Relaxed structures from a DFT study of Be on Ga's site at the perfect screw dislocation in GaP (F-43m)

They can include metastable forms and reference structures, such as a clean host or a free molecule. Learned potentials proposed many of the starting structures, and made any amorphous part.

The defect in the dipole's cell (BeGa287P288, net moment 1 μB), relaxed in r2SCAN:
576
Lattice="20.4179 -18.8984 1.9269 19.8643 18.8984 -1.9277 0 0 15.4207" pbc="T T T"
Ga 28.946 9.835 -0.944
P 13.31 8.986 -0.711
P 26.707 9.095 -0.732
Ga 13.306 6.627 -0.642
Ga 15.534 9.789 -0.569
Ga 24.452 13.032 -0.576
P 17.797 5.889 -0.48
P 24.481 5.95 -0.547
Ga 20.018 6.697 -0.468
P 20.009 9.058 -0.508
Ga 22.234 9.865 -0.548
P 15.531 12.149 -0.535
P 22.225 12.227 -0.489
Ga 17.752 12.958 -0.453
Ga 17.826 3.531 -0.339
P 17.729 15.317 -0.31
Ga 19.941 16.137 -0.284
Ga 15.794 0.366 -0.038
Ga 39.149 0.386 0.026
P 19.869 18.492 -0.029
Ga 5.565 0.459 0.098
P 24.737 -3.487 0.383
Ga 13.578 -2.842 0.369
P 5.476 2.806 0.371
Ga 34.578 3.469 0.4
Ga 26.967 -2.648 0.469
P 32.349 2.638 0.541
Ga 7.701 3.556 0.61
Ga 11.351 -6.054 0.74
P 11.396 -3.735 0.662
P 7.701 5.927 0.714
P 29.22 -6.671 0.819
Ga 30.079 6.67 0.85
P 30.082 9.036 0.934
Ga 9.933 6.673 1.031
P 9.938 9.04 0.954
P 9.091 -6.702 1.069
P 27.836 5.95 1.14
Ga 31.434 -5.884 1.154
P 31.4 -3.483 1.242
Ga 27.826 3.599 1.166
Ga 12.177 9.79 1.167
Ga 25.591 9.881 1.234
P 12.239 2.679 1.297
P 14.439 5.858 1.328
P 25.592 12.248 1.306
Ga 16.664 6.658 1.425
Ga 23.364 6.728 1.391
P 16.657 9.019 1.375
P 23.36 9.089 1.364
Ga 18.881 9.825 1.42
Ga 14.401 12.939 1.376
P 4.556 -3.501 1.518
Ga 33.65 -2.798 1.526
Ga 6.769 -2.664 1.45
P 10.305 -0.553 1.504
P 25.614 2.81 1.508
Ga 14.454 3.495 1.472
P 21.141 5.92 1.468
P 18.87 12.186 1.469
Ga 21.092 12.995 1.463
P 18.95 2.742 1.623
Ga 21.163 3.559 1.604
P 21.059 15.353 1.615
P 33.487 -0.448 1.828
Ga 12.443 0.354 1.847
Ga 25.636 0.456 1.807
P 23.45 -0.374 1.905
Ga 2.197 0.421 1.926
Ga 19.032 0.388 1.902
Ga 35.745 0.358 1.929
P 16.827 -0.434 1.952
P 6.688 -0.325 2.005
P 19.223 -16.156 2.2
Ga 21.438 -15.337 2.216
P 21.346 -3.542 2.206
Ga 16.889 -2.791 2.192
Ga 23.563 -2.723 2.243
P 14.675 -3.606 2.316
P 35.719 2.706 2.284
Ga 4.361 3.586 2.31
P 21.415 -12.977 2.35
Ga 16.934 -12.251 2.391
Ga 23.638 -12.171 2.424
P 16.931 -9.887 2.443
Ga 19.157 -9.077 2.397
P 19.15 -6.714 2.35
Ga 14.683 -5.966 2.443
Ga 21.373 -5.902 2.356
P 14.705 -13.06 2.482
P 23.637 -9.807 2.454
P 25.867 -6.636 2.516
P 28.127 -3.477 2.538
Ga 10.198 -2.802 2.499
Ga 12.456 -9.115 2.647
Ga 25.862 -8.999 2.584
P 8.826 2.885 2.624
Ga 31.225 3.475 2.602
P 12.461 -6.758 2.664
Ga 28.107 -5.855 2.695
P 31.215 5.849 2.712
Ga 8.745 0.564 2.897
Ga 28.951 9.845 2.91
P 11.079 5.871 3.025
P 32.596 -6.748 3.077
Ga 7.965 -5.865 3.057
P 28.963 2.849 3.069
Ga 11.079 3.499 3.122
Ga 26.719 6.713 3.117
P 13.298 9.019 3.144
P 26.717 9.08 3.126
P 7.989 -3.487 3.219
Ga 28.799 0.544 3.2
Ga 13.308 6.652 3.214
Ga 30.324 -2.781 3.255
P 24.486 5.948 3.311
P 20.006 9.051 3.346
Ga 15.529 9.801 3.284
Ga 22.23 9.859 3.306
P 15.521 12.163 3.317
Ga 24.449 13.025 3.272
P 34.805 -3.599 3.431
Ga 24.5 3.591 3.438
P 17.79 5.878 3.374
Ga 20.012 6.69 3.387
P 22.223 12.22 3.364
Ga 17.744 12.966 3.403
Ga 3.408 -2.725 3.503
P 15.59 2.702 3.458
P 22.289 2.777 3.549
Ga 17.813 3.516 3.516
P 17.715 15.327 3.545
Ga 37.02 -2.789 3.555
Ga 19.93 16.143 3.574
P 3.266 -0.379 3.834
P 20.162 -0.405 3.846
P 26.74 -0.359 3.797
P 36.953 -0.432 3.793
Ga 15.633 0.356 3.821
Ga 22.357 0.422 3.812
Ga 39.162 0.387 3.844
P 19.845 18.499 3.835
P 13.386 -0.46 3.92
Ga 5.447 0.427 3.918
Ga 32.556 0.352 3.919
P 22.564 -16.123 4.121
P 18.013 -3.581 4.131
Ga 20.225 -2.761 4.104
Ga 18.081 -15.382 4.155
P 24.69 -3.508 4.239
Ga 13.526 -2.81 4.223
P 5.487 2.798 4.227
P 18.062 -13.02 4.298
Ga 20.287 -12.209 4.285
P 20.28 -9.846 4.327
P 22.498 -6.677 4.31
Ga 18.032 -5.941 4.272
Ga 26.909 -2.698 4.327
P 30.437 -0.577 4.349
Ga 34.591 3.492 4.276
P 24.759 -12.953 4.358
Ga 15.812 -9.112 4.387
Ga 22.506 -9.039 4.366
P 15.811 -6.751 4.355
Ga 24.723 -5.87 4.401
P 32.372 2.679 4.445
Ga 13.585 -12.277 4.455
Ga 26.984 -12.166 4.53
P 13.589 -9.918 4.526
P 26.985 -9.808 4.535
P 11.28 -3.512 4.497
Ga 7.69 3.672 4.506
Ga 11.3 -5.908 4.588
P 7.684 6.003 4.582
P 29.232 -6.7 4.679
Ga 30.077 6.66 4.705
Ga 29.221 -9.06 4.757
P 9.942 9.047 4.813
P 30.08 9.029 4.783
P 9.082 -6.682 4.929
Ga 9.938 6.684 4.886
Ga 31.493 -6.049 5.007
P 27.845 5.912 5.015
P 31.533 -3.731 5.088
Ga 27.839 3.54 5.115
Ga 12.18 9.788 5.057
Ga 25.583 9.879 5.08
P 12.226 2.631 5.181
P 14.432 5.841 5.18
Ga 23.36 6.723 5.246
P 16.654 9.016 5.224
P 23.356 9.084 5.218
P 25.578 12.239 5.16
Ga 14.406 12.928 5.248
Ga 6.787 -2.7 5.278
Ga 14.447 3.471 5.335
P 21.139 5.918 5.321
Ga 16.659 6.651 5.278
Ga 18.88 9.824 5.273
P 18.872 12.187 5.319
Ga 21.096 12.999 5.314
P 4.562 -3.515 5.366
Ga 33.715 -2.838 5.384
P 25.612 2.797 5.374
Ga 8.717 0.521 5.515
P 18.949 2.741 5.474
Ga 21.163 3.559 5.457
P 21.068 15.36 5.463
P 33.773 -0.482 5.713
P 16.825 -0.441 5.746
Ga 19.023 0.385 5.723
Ga 25.659 0.453 5.704
P 6.579 -0.374 5.793
P 23.457 -0.373 5.782
Ga 2.19 0.421 5.81
Ga 35.926 0.362 5.788
Ga 12.355 0.318 5.916
P 19.221 -16.158 6.047
Ga 16.88 -2.796 6.031
Ga 21.437 -15.343 6.065
P 14.668 -3.614 6.138
P 21.343 -3.543 6.07
Ga 23.557 -2.722 6.114
P 35.755 2.704 6.137
Ga 4.357 3.585 6.149
P 21.416 -12.983 6.203
Ga 16.939 -12.242 6.25
P 19.15 -6.712 6.211
Ga 21.372 -5.903 6.216
Ga 23.639 -12.176 6.279
P 16.933 -9.88 6.304
P 23.631 -9.816 6.308
Ga 19.158 -9.074 6.255
Ga 14.681 -5.974 6.282
P 14.713 -13.044 6.351
Ga 25.861 -9.026 6.435
P 25.854 -6.664 6.365
P 28.096 -3.523 6.372
P 8.821 2.761 6.414
Ga 12.453 -9.119 6.469
P 12.453 -6.758 6.46
Ga 28.088 -5.886 6.539
Ga 31.18 3.492 6.5
Ga 10.198 -2.896 6.566
P 31.207 5.863 6.577
P 30.477 -0.6 6.679
Ga 28.947 9.833 6.764
Ga 7.946 -5.879 6.922
Ga 30.352 -2.923 6.923
P 10.292 -0.571 6.909
P 11.066 5.865 6.876
P 32.598 -6.753 6.996
P 28.964 2.74 7.02
Ga 11.04 3.498 6.952
Ga 26.703 6.738 6.956
P 13.31 8.984 7.001
P 26.707 9.093 6.971
P 7.949 -3.515 7.104
Ga 13.306 6.625 7.068
Ga 15.534 9.786 7.141
Ga 24.452 13.032 7.13
P 17.796 5.888 7.229
P 24.483 5.943 7.164
Ga 20.018 6.697 7.242
P 20.008 9.058 7.201
Ga 22.233 9.865 7.16
P 15.533 12.147 7.176
P 22.224 12.228 7.22
P 34.812 -3.612 7.32
P 15.616 2.709 7.318
Ga 24.497 3.583 7.307
Ga 17.752 12.957 7.258
Ga 37.022 -2.794 7.428
Ga 3.42 -2.716 7.351
P 22.28 2.776 7.405
Ga 17.826 3.53 7.371
P 17.731 15.317 7.402
Ga 19.943 16.138 7.427
Ga 32.516 0.307 7.59
P 3.345 -0.366 7.693
P 20.115 -0.404 7.7
P 26.723 -0.377 7.685
P 36.967 -0.44 7.709
Ga 15.796 0.366 7.671
Ga 22.317 0.42 7.664
Ga 39.16 0.387 7.731
P 19.869 18.493 7.684
P 13.645 -0.486 7.757
Ga 5.563 0.459 7.808
P 22.558 -16.121 7.978
Ga 18.1 -15.371 8.011
P 17.992 -3.576 7.985
Ga 20.206 -2.759 7.959
Ga 28.864 0.511 7.979
Ga 20.294 -12.206 8.139
Ga 18.021 -5.937 8.127
P 24.701 -3.518 8.095
Ga 13.579 -2.843 8.079
P 5.474 2.806 8.081
Ga 34.59 3.472 8.117
P 18.073 -13.013 8.152
P 24.761 -12.952 8.216
P 20.285 -9.846 8.181
Ga 15.804 -9.104 8.244
Ga 22.509 -9.04 8.221
P 15.797 -6.741 8.212
P 22.5 -6.68 8.166
Ga 26.925 -2.704 8.189
Ga 13.577 -12.256 8.315
Ga 24.726 -5.877 8.254
P 32.372 2.632 8.273
Ga 7.7 3.554 8.32
Ga 26.981 -12.149 8.415
P 13.572 -9.887 8.383
P 26.986 -9.793 8.405
Ga 11.351 -6.054 8.449
P 11.396 -3.736 8.371
P 7.701 5.925 8.425
P 29.226 -6.682 8.533
Ga 29.228 -9.051 8.618
Ga 30.08 6.685 8.566
P 30.084 9.048 8.645
Ga 9.933 6.669 8.743
P 9.94 9.035 8.667
P 9.091 -6.704 8.777
Ga 31.451 -5.926 8.879
Ga 27.835 3.667 8.925
P 27.827 5.999 8.859
Ga 12.18 9.778 8.886
Ga 25.589 9.886 8.937
P 31.437 -3.54 8.976
P 12.239 2.679 9.007
P 14.439 5.857 9.039
P 25.591 12.252 9.012
Ga 16.665 6.657 9.135
Ga 23.364 6.728 9.099
P 16.657 9.018 9.086
P 23.36 9.09 9.071
Ga 18.881 9.825 9.131
Ga 14.407 12.928 9.092
P 4.555 -3.501 9.226
Ga 33.677 -2.818 9.242
Ga 6.768 -2.664 9.16
P 10.305 -0.553 9.213
P 25.631 2.797 9.226
Ga 14.454 3.494 9.183
P 21.141 5.92 9.178
P 18.871 12.185 9.18
Ga 21.092 12.995 9.173
P 18.949 2.742 9.335
Ga 21.163 3.559 9.317
P 21.059 15.353 9.327
P 33.567 -0.466 9.556
P 23.413 -0.379 9.632
Ga 2.197 0.421 9.638
Ga 12.444 0.354 9.557
Ga 19.03 0.389 9.621
Ga 25.595 0.427 9.559
Ga 35.797 0.358 9.644
P 16.826 -0.433 9.666
P 6.686 -0.325 9.715
P 19.226 -16.155 9.908
Ga 21.441 -15.336 9.926
P 21.336 -3.547 9.918
Ga 16.889 -2.79 9.904
P 14.675 -3.604 10.027
Ga 23.549 -2.727 9.959
P 35.736 2.707 9.995
Ga 4.361 3.586 10.021
P 21.416 -12.977 10.06
Ga 16.938 -12.249 10.102
Ga 23.639 -12.172 10.135
Ga 19.157 -9.077 10.108
P 19.147 -6.716 10.061
Ga 21.369 -5.905 10.068
P 14.712 -13.057 10.194
P 16.932 -9.885 10.154
P 23.636 -9.809 10.164
P 25.866 -6.64 10.225
Ga 14.685 -5.964 10.154
P 28.13 -3.483 10.243
Ga 10.199 -2.801 10.208
Ga 25.862 -9.002 10.295
P 8.825 2.885 10.334
Ga 31.223 3.501 10.321
Ga 12.459 -9.109 10.358
P 12.462 -6.753 10.375
Ga 28.106 -5.86 10.402
P 31.224 5.871 10.424
Ga 8.745 0.563 10.606
Ga 28.885 0.575 10.56
Ga 28.951 9.856 10.621
P 11.079 5.87 10.737
P 32.603 -6.764 10.804
Ga 7.966 -5.863 10.764
P 28.968 2.899 10.812
Ga 11.078 3.498 10.833
Ga 26.705 6.75 10.83
P 26.711 9.107 10.837
P 7.989 -3.486 10.927
Ga 13.309 6.648 10.928
P 13.3 9.015 10.862
Ga 30.347 -2.809 10.951
P 24.484 5.951 11.019
Ga 15.531 9.797 10.998
Ga 22.231 9.859 11.015
P 15.523 12.159 11.034
Ga 24.45 13.024 10.982
Ga 24.503 3.59 11.141
P 17.79 5.878 11.085
Ga 20.013 6.69 11.097
P 20.006 9.052 11.056
P 22.224 12.22 11.074
Ga 17.746 12.964 11.116
P 34.816 -3.612 11.152
Ga 3.408 -2.725 11.214
P 15.59 2.702 11.169
Ga 17.812 3.517 11.227
Ga 37.027 -2.793 11.271
P 22.29 2.779 11.261
P 17.716 15.325 11.262
Ga 19.93 16.143 11.288
P 3.265 -0.379 11.546
P 36.965 -0.436 11.521
P 26.836 -0.314 11.48
Ga 15.632 0.357 11.534
Ga 22.358 0.426 11.544
P 13.385 -0.458 11.632
P 20.163 -0.403 11.568
Ga 5.446 0.427 11.629
Ga 32.609 0.355 11.602
Ga 39.169 0.387 11.564
P 19.846 18.497 11.555
P 22.564 -16.122 11.832
P 18.014 -3.579 11.844
Ga 20.227 -2.758 11.82
Ga 18.093 -15.378 11.866
P 24.699 -3.496 11.943
Ga 13.527 -2.809 11.934
P 30.473 -0.553 11.899
P 5.487 2.798 11.938
P 18.068 -13.016 12.009
Ga 20.291 -12.205 11.996
P 20.284 -9.843 12.037
P 22.502 -6.671 12.019
Ga 18.034 -5.938 11.984
Ga 26.912 -2.658 12.013
Ga 34.603 3.498 11.982
P 24.759 -12.953 12.069
Ga 15.817 -9.107 12.098
Ga 22.509 -9.034 12.076
P 15.814 -6.747 12.066
Ga 24.728 -5.861 12.108
P 32.388 2.68 12.142
Ga 13.593 -12.265 12.165
Ga 26.984 -12.166 12.241
P 13.594 -9.908 12.237
P 26.984 -9.808 12.247
P 11.281 -3.509 12.207
Ga 7.69 3.672 12.216
Ga 11.302 -5.904 12.299
P 7.684 6.003 12.293
P 29.229 -6.699 12.389
Ga 30.078 6.68 12.412
Ga 29.221 -9.06 12.468
P 9.941 9.05 12.523
P 30.083 9.044 12.493
P 9.082 -6.674 12.639
Ga 9.938 6.685 12.597
Ga 31.486 -6.046 12.722
P 27.838 5.961 12.72
P 31.527 -3.725 12.805
Ga 27.831 3.61 12.799
Ga 12.177 9.794 12.77
Ga 25.581 9.886 12.797
P 12.226 2.631 12.893
P 14.433 5.839 12.892
P 16.656 9.015 12.937
P 23.355 9.087 12.928
P 25.577 12.244 12.874
Ga 6.788 -2.7 12.989
Ga 14.447 3.47 13.047
P 21.138 5.921 13.032
Ga 16.66 6.65 12.99
Ga 23.359 6.727 12.954
Ga 18.882 9.824 12.984
P 18.875 12.186 13.031
Ga 14.402 12.932 12.96
Ga 21.098 12.998 13.025
P 4.563 -3.515 13.076
Ga 33.711 -2.844 13.093
P 25.621 2.814 13.078
Ga 8.717 0.521 13.225
P 18.948 2.742 13.185
Ga 21.161 3.562 13.165
P 21.07 15.359 13.175
P 33.759 -0.489 13.429
Ga 19.021 0.387 13.439
Ga 25.738 0.466 13.411
P 6.579 -0.374 13.503
P 16.825 -0.44 13.46
P 23.515 -0.358 13.491
Ga 2.191 0.421 13.524
Ga 35.916 0.361 13.508
Ga 12.354 0.318 13.627
Ga 16.882 -2.794 13.743
P 19.226 -16.157 13.76
Ga 21.44 -15.342 13.777
P 14.67 -3.611 13.85
P 21.358 -3.533 13.781
Ga 23.577 -2.708 13.825
P 35.755 2.705 13.847
P 21.418 -12.981 13.914
P 19.157 -6.706 13.922
Ga 21.381 -5.894 13.927
Ga 4.358 3.586 13.861
Ga 16.944 -12.238 13.96
Ga 23.64 -12.174 13.99
P 16.938 -9.876 14.014
P 23.633 -9.813 14.018
Ga 19.163 -9.068 13.966
Ga 14.683 -5.97 13.994
P 14.719 -13.039 14.059
Ga 25.861 -9.022 14.146
P 25.854 -6.659 14.073
P 28.081 -3.516 14.061
P 8.821 2.761 14.124
Ga 12.456 -9.111 14.179
P 12.455 -6.752 14.171
Ga 28.083 -5.877 14.245
P 30.35 -0.523 14.172
Ga 31.171 3.491 14.173
Ga 10.198 -2.895 14.277
P 31.203 5.862 14.277
Ga 7.946 -5.876 14.634
Ga 30.31 -2.852 14.586
P 10.291 -0.57 14.62
P 28.949 2.725 14.647
P 11.066 5.866 14.586
P 32.592 -6.745 14.71
Ga 11.04 3.499 14.662
Ga 26.705 6.742 14.676
P 7.949 -3.513 14.815
Be 28.704 0.633 14.846
P 34.801 -3.608 15.036
P 15.616 2.709 15.029
Ga 24.491 3.592 14.999
Ga 37.013 -2.794 15.141
Ga 3.422 -2.717 15.063
P 22.279 2.778 15.111
Ga 32.429 0.323 15.245
P 3.348 -0.367 15.405
P 20.132 -0.4 15.407
P 36.95 -0.441 15.43
P 26.9 -0.3 15.416
Ga 22.342 0.422 15.364
P 13.643 -0.486 15.468
P 22.558 -16.121 15.691
Ga 18.102 -15.37 15.723
P 17.998 -3.573 15.695
Ga 20.214 -2.755 15.668
Ga 20.296 -12.202 15.85
Ga 18.024 -5.935 15.837
P 18.075 -13.012 15.863
P 24.762 -12.951 15.927
P 20.29 -9.84 15.892
Ga 22.515 -9.03 15.932
P 15.8 -6.74 15.922
P 22.514 -6.666 15.876
Ga 13.575 -12.257 16.021
Ga 15.805 -9.104 15.954
Ga 24.742 -5.854 15.964
Ga 26.982 -12.146 16.125
P 13.572 -9.888 16.091
P 26.986 -9.789 16.114
Ga 29.227 -9.042 16.326
